Relaxed structures from a DFT study of O at the asymmetric 52.2° grain boundary (3 -4 0)/(2 -11 10) (Σ75) in CsCl-type NiAl

They can include metastable forms and reference structures, such as a clean host or a free molecule. Learned potentials proposed many of the starting structures, and made any amorphous part.

A form of the boundary (Al157Ni157O8), relaxed in r2SCAN:
322
Lattice="8.5913 0 0.0046 -2.8638 14.3188 -0.0094 1.0119 -5.0169 31.2405" pbc="T T T"
Al 0 0 0
Al 2.869 14.312 0.005
Ni 4.3 12.301 0.249
Ni -1.407 12.331 0.273
Ni 1.409 12.333 0.281
Al 0.003 10.301 0.466
Al 2.84 10.307 0.474
Al 5.754 10.305 0.474
Ni -1.419 8.278 0.782
Ni 1.408 8.266 0.792
Ni 4.307 8.307 0.791
Al -0.008 6.292 1.219
Al 2.859 6.293 1.173
Al 5.737 6.301 1.212
Ni 1.423 4.304 1.5
Ni 4.32 4.316 1.546
Ni 7.143 4.32 1.562
Al -0.043 2.285 1.724
Al 2.893 2.283 1.735
Al 5.733 2.289 1.785
Ni 1.425 0.3 2.076
Ni 4.295 0.297 2.075
Ni 7.176 0.295 2.097
Al 2.86 12.616 2.243
Al 5.751 12.617 2.25
Al -0.013 12.625 2.296
Ni 4.306 10.593 2.44
Ni -1.401 10.574 2.455
Ni 1.396 10.602 2.475
Al 2.866 8.606 2.727
Al 5.726 8.572 2.744
Al 0.001 8.556 2.779
Ni 4.25 6.617 3.166
Ni 7.159 6.535 3.297
Ni 1.485 6.584 3.253
Al 2.859 4.533 3.498
Al 0.043 4.616 3.529
Ni 1.373 2.541 3.576
Al 5.676 4.576 3.577
Ni 4.299 2.54 3.775
Ni 7.208 2.627 3.826
Al 5.781 0.601 4.105
Al 2.819 0.657 4.146
Al -0.009 0.593 4.186
Ni 4.311 12.864 4.223
Ni 1.43 12.935 4.283
Ni -1.427 12.957 4.333
Al 2.841 10.918 4.407
Al 5.766 10.916 4.401
Al 0.001 10.849 4.513
Ni -1.501 8.836 4.643
Ni 1.5 8.877 4.634
Ni 4.298 8.899 4.68
Al 2.899 6.792 5.304
Al 5.71 6.882 5.264
Al 0.001 6.913 5.402
Ni 7.162 4.876 5.474
Al 0.222 2.845 5.732
Al 5.653 2.83 5.854
Ni 4.351 0.775 6.016
O 1.747 3.777 6.246
Ni 1.376 0.638 6.322
O 4.313 6.239 6.294
Ni 4.275 11.133 6.308
Al 2.904 13.18 6.276
Ni 1.463 11.202 6.439
Ni -1.408 11.422 6.385
Al 0.136 13.21 6.362
Al 5.55 13.155 6.381
Ni -0.066 9.208 6.518
Al 2.824 9.24 6.55
Ni 7.174 1.034 6.596
O 1.569 6.456 6.567
Al 5.87 9.395 6.591
Al 2.893 2.537 6.772
O 4.388 3.553 7.112
Ni 7.379 3.517 7.42
Al 5.225 5.165 7.36
Al 1.087 4.908 7.456
Ni -1.115 5.906 7.755
Al 0.729 7.586 7.971
Ni 6.874 8.292 8.283
Ni 4.308 9.175 8.347
Al -0.498 10.516 8.403
Ni 5.727 11.219 8.43
Al 5.243 0.304 8.522
Al 0.38 1.565 8.532
Ni 1.724 9.718 8.467
Al 3.287 11.606 8.457
Al 1.422 -1.138 8.562
Ni 1.009 12.526 8.574
Ni 7.546 -0.55 8.683
Ni 2.83 0.935 8.652
Al 4.377 2.923 9.035
Ni 6.687 2.114 9.227
Ni 1.944 3.486 9.38
Al -0.457 4.123 9.528
Ni 5.787 4.841 9.636
Al 3.397 5.475 9.661
Ni 1.031 6.027 9.753
Ni 4.92 7.399 9.914
Al -1.328 6.752 9.974
Al 2.545 8.098 9.959
Ni 0.057 8.782 10.181
Al 6.169 9.53 10.191
Ni 3.761 10.239 10.415
Al 1.382 10.914 10.461
Ni -1.024 11.606 10.477
Ni 5.692 -1.401 10.551
Al 3.319 -0.73 10.649
Al 5.21 12.243 10.551
Ni 0.942 -0.029 10.674
Al 7.174 0.52 10.913
Ni 4.795 1.211 10.873
Al 2.447 1.853 11.033
Ni 0.082 2.467 11.197
Al 6.26 3.156 11.356
Ni 3.901 3.832 11.403
Al 1.508 4.49 11.572
Ni -0.887 5.138 11.689
Al 5.306 5.871 11.778
Ni 2.925 6.532 11.826
Al 0.548 7.181 11.937
Ni 6.745 7.929 12.026
Al 4.337 8.543 12.088
Ni 1.932 9.211 12.168
Al -0.475 9.937 12.279
Ni 5.711 10.606 12.364
Al 3.315 11.28 12.489
Al 1.418 -1.695 12.628
Ni 0.917 11.974 12.562
Ni 7.626 -1.07 12.768
Al 5.267 -0.394 12.804
Ni 2.915 0.27 12.885
Al 0.53 0.893 13.016
Ni 6.762 1.549 13.165
Al 4.369 2.227 13.208
Ni 1.991 2.864 13.306
Al -0.404 3.534 13.445
Ni 5.796 4.229 13.54
Al 3.395 4.91 13.623
Ni 0.984 5.565 13.735
Al 7.198 6.27 13.828
Ni 4.814 6.954 13.927
Al 2.416 7.599 14.003
Ni 0.024 8.297 14.08
Al 6.223 8.973 14.187
Ni 3.829 9.615 14.28
Al 1.448 10.293 14.356
Ni -0.936 10.98 14.466
Al 5.266 11.615 14.568
Ni 5.735 -2.032 14.677
Al 3.369 -1.35 14.756
Ni 0.981 -0.714 14.851
Al 7.201 -0.055 14.97
Ni 4.834 0.621 15.053
Al 2.446 1.279 15.128
Ni 0.065 1.931 15.248
Al 6.259 2.62 15.341
Ni 3.873 3.296 15.417
Al 1.482 3.958 15.517
Ni -0.918 4.642 15.619
Al 5.274 5.327 15.72
Ni 2.883 5.989 15.82
Al 0.497 6.665 15.896
Ni 6.691 7.354 15.989
Al 4.31 8.006 16.109
Ni 1.922 8.664 16.184
Al -0.445 9.34 16.268
Ni 5.775 9.999 16.386
Al 3.387 10.635 16.482
Ni 1.021 11.317 16.56
Al 1.49 -2.33 16.669
Ni 7.693 -1.695 16.771
Al 5.308 -1.008 16.882
Ni 2.927 -0.33 16.957
Al 0.533 0.312 17.051
Ni 6.732 0.988 17.157
Al 4.34 1.686 17.234
Ni 1.942 2.33 17.31
Al -0.442 3.015 17.409
Ni 5.772 3.72 17.502
Al 3.361 4.374 17.614
Ni 0.96 5.055 17.697
Al 7.16 5.751 17.792
Ni 4.765 6.421 17.931
Al 2.387 7.057 18.029
Ni -0.006 7.736 18.072
Al 6.226 8.392 18.221
Ni 3.841 9.015 18.352
Al 1.489 9.679 18.433
Ni -0.869 10.354 18.469
Al 5.338 10.979 18.609
Ni 5.839 -2.689 18.675
Al 3.441 -1.995 18.748
Ni 1.045 -1.321 18.873
Al 7.231 -0.653 18.958
Ni 4.824 0.074 19.069
Al 2.419 0.741 19.149
Ni 0.011 1.355 19.211
Al 6.208 2.104 19.3
Ni 3.831 2.752 19.411
Al 1.45 3.414 19.459
Ni 7.643 4.147 19.548
Al 5.248 4.794 19.666
Ni 2.855 5.452 19.834
Al 0.496 6.129 19.882
Ni 6.675 6.817 20.04
Al 4.309 7.432 20.204
Al -0.418 8.765 20.324
Ni 1.961 8.074 20.364
Ni 5.814 9.314 20.563
Al 3.437 10.015 20.588
Al 1.546 -2.958 20.686
Ni 1.064 10.686 20.686
Ni 7.78 -2.321 20.76
Al 5.374 -1.629 20.776
Ni 2.995 -0.954 20.823
Al 0.587 -0.245 21.046
Ni 6.699 0.503 21.056
Al 4.211 1.187 21.278
Ni 1.836 1.886 21.324
Al 8.084 2.533 21.263
Ni 5.725 3.258 21.484
Al 3.36 3.81 21.576
Ni 0.969 4.444 21.601
Al 7.213 5.162 21.709
Ni 4.812 5.799 21.857
Ni 0.069 7.171 22.01
Al 2.379 6.362 22.202
Ni 3.926 8.35 22.585
Ni -0.79 9.835 22.554
Ni 5.747 -3.241 22.663
Al 6.377 7.72 22.706
Al 1.513 8.981 22.716
Al 5.334 10.422 22.675
Al 3.469 -2.322 22.78
Ni 1.029 -1.934 22.807
Al 7.254 -1.231 22.834
Ni 5.032 -0.433 22.771
Ni 2.448 0.11 22.89
Ni -0.118 0.993 22.954
Al 6.027 1.699 23.266
Ni 7.871 3.379 23.482
Al 5.669 4.376 23.781
Ni -0.623 5.768 23.817
Al 1.531 4.12 23.877
O 2.368 5.732 24.125
Al 3.863 6.748 24.465
Al 0.886 -0.11 24.646
Ni -0.418 8.251 24.641
Al 3.932 0.045 24.688
Ni 6.822 0.077 24.719
O 5.187 2.829 24.67
Ni 5.293 -1.917 24.798
Al 1.206 -3.87 24.856
Al 6.62 -3.925 24.875
Ni 8.164 -2.137 24.852
Ni 2.481 -1.848 24.929
O 2.443 3.046 24.944
Ni 5.38 8.647 24.915
Al 3.852 -3.895 24.961
O 5.009 5.508 24.991
Ni 2.405 8.51 25.221
Al 1.103 6.455 25.383
Al 6.534 6.44 25.506
Al 6.755 2.372 25.835
Ni -0.406 4.409 25.763
Al 3.857 2.493 25.933
Al 1.046 2.403 25.973
Ni 2.458 0.385 26.557
Ni 5.256 0.408 26.603
Ni 8.257 0.448 26.595
Al 6.755 -1.564 26.724
Al 0.99 -1.631 26.836
Al 3.915 -1.633 26.83
Ni 8.183 -3.672 26.904
Ni 5.326 -3.651 26.954
Ni 2.445 -3.579 27.014
Al 3.937 8.628 27.091
Al 0.975 8.684 27.132
Al 6.765 8.691 27.051
Ni -0.452 6.658 27.411
Ni 2.457 6.745 27.462
Al 1.08 4.709 27.66
Al 6.713 4.669 27.708
Al 3.897 4.752 27.74
Ni 5.383 6.744 27.661
Ni -0.403 2.749 27.94
Ni 5.271 2.701 27.984
Ni 2.506 2.668 28.071
Al 1.03 0.712 28.493
Al 3.89 0.679 28.51
Al 6.755 0.729 28.459
Ni 2.45 -1.308 28.797
Ni 5.36 -1.317 28.762
Ni 8.157 -1.289 28.782
Al 6.769 -3.34 28.941
Al 1.005 -3.332 28.988
Al 3.896 -3.331 28.994
Ni -0.42 8.99 29.141
Ni 2.461 8.988 29.162
Ni 5.331 8.985 29.162
Al 1.023 6.996 29.452
Al 3.863 7.002 29.502
Al 6.799 7 29.513
Ni -0.387 4.965 29.676
Ni 2.436 4.969 29.691
Ni 5.333 4.981 29.737
Al 1.019 2.984 30.026
Al 6.764 2.993 30.018
Al 3.897 2.992 30.064
Ni 2.449 0.978 30.446
Ni 5.348 1.018 30.445
Ni 8.175 1.007 30.455
Al 1.002 -1.02 30.763
Al 3.916 -1.022 30.763
Al 6.753 -1.016 30.771
Ni 2.457 -3.016 30.988
Ni 5.347 -3.048 30.956
Ni 8.163 -3.046 30.964
Al 1.023 9.292 31.223

A form of the boundary (Al157Ni157O8), relaxed in r2SCAN:
322
Lattice="8.5913 0 0.0049 -2.8638 14.3188 -0.0096 0.8861 -5.084 31.2206" pbc="T T T"
Al 0 0 0
Al 2.866 14.315 0.006
Ni 4.298 12.304 0.245
Ni -1.412 12.326 0.255
Ni 1.41 12.324 0.27
Al 0 10.301 0.465
Al 2.842 10.305 0.476
Al 5.749 10.306 0.468
Ni -1.422 8.281 0.78
Ni 1.407 8.266 0.8
Ni 4.308 8.304 0.792
Al -0.01 6.29 1.221
Al 2.859 6.296 1.171
Al 5.739 6.299 1.209
Ni 1.427 4.301 1.508
Ni 4.316 4.318 1.537
Ni 7.146 4.315 1.562
Al -0.022 2.287 1.747
Al 2.89 2.284 1.739
Al 5.726 2.293 1.8
Ni 1.428 0.297 2.074
Ni 4.292 0.305 2.079
Ni 7.178 0.299 2.091
Al 2.856 12.618 2.239
Al 5.753 12.616 2.241
Al -0.011 12.617 2.284
Ni 4.306 10.596 2.44
Ni -1.407 10.574 2.452
Ni 1.395 10.598 2.474
Al 2.866 8.605 2.729
Al 5.722 8.573 2.742
Al -0.006 8.555 2.779
Ni 4.256 6.619 3.16
Ni 7.15 6.531 3.301
Ni 1.479 6.586 3.252
Al 0.047 4.611 3.532
Al 2.864 4.553 3.481
Ni 1.423 2.524 3.643
Al 5.671 4.569 3.567
Ni 4.237 2.544 3.85
Ni 7.22 2.633 3.809
Al 2.834 0.589 4.119
Al 5.784 0.596 4.094
Al -0.01 0.594 4.177
Ni 4.315 12.858 4.209
Ni -1.431 12.946 4.327
Ni 1.43 12.916 4.286
Al 2.843 10.915 4.406
Al 5.765 10.914 4.402
Al -0.009 10.848 4.51
Ni -1.512 8.833 4.639
Ni 1.493 8.881 4.632
Ni 4.294 8.897 4.685
Al 2.871 6.804 5.305
Al 5.695 6.881 5.279
Al -0.013 6.916 5.395
Ni 7.142 4.878 5.464
Al 0.164 2.846 5.764
Al 5.712 2.815 5.837
Ni 4.39 0.754 6.023
Al 2.977 2.673 6.054
Ni 1.404 0.703 6.288
O 1.664 3.81 6.284
O 4.28 6.221 6.279
Ni 4.278 11.143 6.308
Al 2.924 13.169 6.269
Ni 1.447 11.209 6.431
Ni -1.404 11.433 6.4
Al 0.13 13.24 6.395
Al 5.572 13.182 6.356
Ni -0.083 9.214 6.51
Al 2.806 9.253 6.549
Ni 7.162 1.022 6.631
O 1.533 6.472 6.574
Al 5.86 9.399 6.589
O 4.308 3.518 7.03
Al 5.179 5.118 7.325
Ni 7.323 3.531 7.436
Al 1.046 4.932 7.489
Ni -1.167 5.906 7.741
Al 0.677 7.586 7.971
Ni 6.823 8.263 8.276
Ni 4.278 9.144 8.34
Al -0.553 10.465 8.417
Ni 5.693 11.19 8.429
Al 3.241 11.575 8.448
Al 5.186 0.247 8.521
Al 0.335 1.535 8.538
Ni 1.681 9.707 8.463
Al 1.377 -1.176 8.571
Ni 2.782 0.863 8.634
Ni 0.942 12.458 8.589
Ni 7.494 -0.603 8.658
Al 4.244 2.876 8.885
Ni 6.594 2.105 9.194
Ni 1.856 3.485 9.412
Al -0.521 4.1 9.538
Ni 5.711 4.779 9.598
Al 3.337 5.443 9.64
Ni 0.971 6.015 9.755
Ni 4.862 7.363 9.904
Al 7.194 6.712 9.967
Al 2.493 8.072 9.953
Ni 0.009 8.735 10.18
Al 6.114 9.493 10.19
Ni 3.704 10.203 10.407
Ni 5.634 -1.437 10.541
Al 1.326 10.872 10.469
Ni -1.08 11.569 10.484
Al 5.149 12.206 10.544
Al 3.259 -0.759 10.64
Ni 0.871 -0.075 10.685
Ni 4.72 1.194 10.834
Al 7.105 0.497 10.876
Al 2.374 1.814 10.999
Ni 0.011 2.436 11.196
Al 6.189 3.123 11.337
Ni 3.83 3.791 11.373
Al 1.442 4.465 11.576
Ni -0.955 5.106 11.687
Al 5.241 5.826 11.756
Ni 2.867 6.498 11.816
Al 0.486 7.146 11.94
Ni 6.684 7.889 12.019
Al 4.279 8.507 12.08
Ni 1.876 9.173 12.169
Al -0.533 9.899 12.277
Ni 5.651 10.571 12.354
Al 3.255 11.247 12.48
Al 1.356 -1.728 12.627
Ni 0.854 11.945 12.558
Ni 7.562 -1.094 12.745
Al 5.203 -0.422 12.782
Ni 2.849 0.241 12.87
Al 0.466 0.861 13.009
Ni 6.697 1.517 13.142
Al 4.304 2.195 13.186
Ni 1.932 2.827 13.291
Al -0.467 3.501 13.437
Ni 5.733 4.196 13.527
Al 3.333 4.874 13.609
Ni 0.923 5.533 13.738
Al 7.135 6.235 13.821
Ni 4.751 6.915 13.912
Al 2.355 7.563 14
Ni -0.038 8.263 14.078
Al 6.161 8.937 14.176
Ni 3.768 9.581 14.269
Al 1.387 10.259 14.351
Ni -0.999 10.945 14.462
Al 5.203 11.585 14.554
Ni 5.673 -2.063 14.662
Al 3.307 -1.383 14.748
Ni 0.919 -0.748 14.847
Al 7.139 -0.087 14.952
Ni 4.772 0.589 15.032
Al 2.384 1.246 15.118
Ni 0.005 1.898 15.241
Al 6.198 2.585 15.323
Ni 3.812 3.262 15.4
Al 1.422 3.923 15.508
Ni -0.98 4.609 15.609
Al 5.21 5.295 15.709
Ni 2.819 5.956 15.817
Al 0.433 6.632 15.894
Ni 6.627 7.32 15.977
Al 4.247 7.971 16.099
Ni 1.859 8.629 16.185
Al -0.507 9.304 16.265
Ni 5.713 9.965 16.37
Al 3.325 10.6 16.47
Ni 0.959 11.28 16.556
Al 1.428 -2.368 16.663
Ni 7.63 -1.728 16.756
Al 5.245 -1.042 16.866
Ni 2.863 -0.364 16.948
Al 0.471 0.28 17.041
Ni 6.669 0.955 17.139
Al 4.276 1.654 17.218
Ni 1.88 2.302 17.305
Al -0.504 2.982 17.396
Ni 5.708 3.685 17.479
Al 3.298 4.343 17.608
Ni 0.899 5.022 17.69
Al 7.098 5.717 17.78
Ni 4.699 6.39 17.926
Al 2.327 7.022 18.032
Ni -0.066 7.7 18.075
Al 6.166 8.357 18.208
Ni 3.783 8.976 18.347
Al 1.429 9.639 18.436
Ni -0.931 10.311 18.472
Al 5.276 10.946 18.59
Ni 5.778 -2.727 18.66
Al 3.377 -2.03 18.737
Ni 0.98 -1.354 18.863
Al 7.165 -0.681 18.94
Ni 4.756 0.045 19.048
Al 2.353 0.71 19.137
Ni -0.053 1.328 19.198
Al 6.145 2.071 19.277
Ni 3.765 2.719 19.401
Al 1.39 3.391 19.461
Ni 7.586 4.112 19.531
Al 5.19 4.752 19.641
Ni 2.802 5.427 19.845
Al 0.443 6.095 19.88
Ni 6.621 6.782 20.021
Al 4.257 7.403 20.219
Al -0.473 8.721 20.342
Ni 1.912 8.023 20.384
Ni 5.761 9.292 20.532
Al 3.373 9.977 20.578
Al 1.482 -2.989 20.673
Ni 7.711 -2.352 20.734
Al 5.305 -1.655 20.748
Ni 0.997 10.654 20.677
Ni 2.927 -0.985 20.81
Al 0.517 -0.275 21.027
Ni 6.623 0.482 21.037
Al -0.562 2.505 21.25
Al 4.139 1.145 21.265
Ni 1.769 1.855 21.313
Ni 5.66 3.202 21.462
Al 3.294 3.775 21.577
Ni 0.92 4.438 21.619
Al 7.152 5.117 21.68
Ni 4.775 5.732 21.805
Ni 0.038 7.112 22.024
Al 2.388 6.341 22.332
Ni 5.69 -3.24 22.629
Ni 3.849 8.354 22.583
Ni -0.863 9.821 22.559
Al 5.255 10.393 22.646
Al 6.297 7.683 22.679
Al 1.446 8.97 22.696
Al 3.39 -2.358 22.769
Ni 0.939 -1.972 22.788
Al 7.185 -1.248 22.801
Ni 4.951 -0.49 22.754
Ni 2.353 0.073 22.877
Ni -0.191 0.954 22.941
Al 5.954 1.631 23.246
Ni 7.799 3.311 23.476
Al 5.585 4.285 23.728
Ni -0.692 5.687 23.782
Al 1.453 4.099 23.892
O 2.324 5.7 24.187
Al 0.771 -0.182 24.628
O 5.099 2.745 24.643
Ni -0.531 8.195 24.586
Al 3.826 -0.036 24.668
Ni 6.714 0.003 24.707
Al 6.502 -4.023 24.822
Ni 8.036 -2.216 24.817
Ni 5.185 -1.992 24.786
Al 1.06 -3.964 24.861
Al 3.707 -3.952 24.949
Ni 2.354 -1.926 24.909
O 2.352 2.996 24.938
O 4.967 5.407 24.933
Ni 5.228 8.514 24.929
Al 3.654 6.544 25.164
Ni 2.242 8.463 25.194
Al 0.919 6.402 25.38
Al 6.468 6.371 25.453
Al 6.645 2.302 25.822
Ni -0.511 4.339 25.753
Al 0.936 2.336 25.938
Al 3.761 2.414 25.912
Ni 2.338 0.32 26.533
Ni 5.138 0.336 26.586
Ni 8.143 0.385 26.578
Al 6.641 -1.63 26.707
Al 0.866 -1.697 26.815
Al 3.789 -1.698 26.811
Ni 5.202 -3.699 26.931
Ni 8.062 -3.729 26.89
Ni 2.316 -3.641 27.008
Al 6.641 8.623 27.04
Al 0.847 8.621 27.123
Al 3.797 8.629 27.098
Ni -0.588 6.584 27.408
Ni 2.394 6.673 27.368
Al 0.961 4.648 27.65
Ni 5.208 6.693 27.574
Al 6.584 4.607 27.685
Al 3.767 4.665 27.736
Ni -0.519 2.686 27.917
Ni 5.153 2.631 27.965
Ni 2.375 2.598 28.057
Al 6.638 0.663 28.438
Al 0.91 0.644 28.475
Al 3.765 0.612 28.488
Ni 5.237 -1.381 28.743
Ni 2.325 -1.379 28.777
Ni 8.038 -1.357 28.766
Al 6.643 -3.4 28.934
Al 0.879 -3.398 28.977
Al 3.775 -3.4 28.978
Ni -0.546 8.918 29.126
Ni 2.339 8.913 29.138
Ni 5.203 8.921 29.144
Al 0.905 6.925 29.417
Al 3.742 6.933 29.478
Al 6.654 6.93 29.471
Ni -0.514 4.902 29.656
Ni 2.316 4.899 29.68
Ni 5.205 4.916 29.709
Al 0.893 2.918 30.009
Al 3.772 2.922 30.047
Al 6.641 2.927 29.996
Ni 2.323 0.913 30.425
Ni 8.054 0.936 30.437
Ni 5.225 0.952 30.418
Al 0.883 -1.089 30.749
Al 3.789 -1.088 30.742
Al 6.631 -1.083 30.752
Ni 5.221 -3.106 30.948
Ni 2.333 -3.087 30.972
Ni 8.043 -3.108 30.962
Al 0.902 9.221 31.201
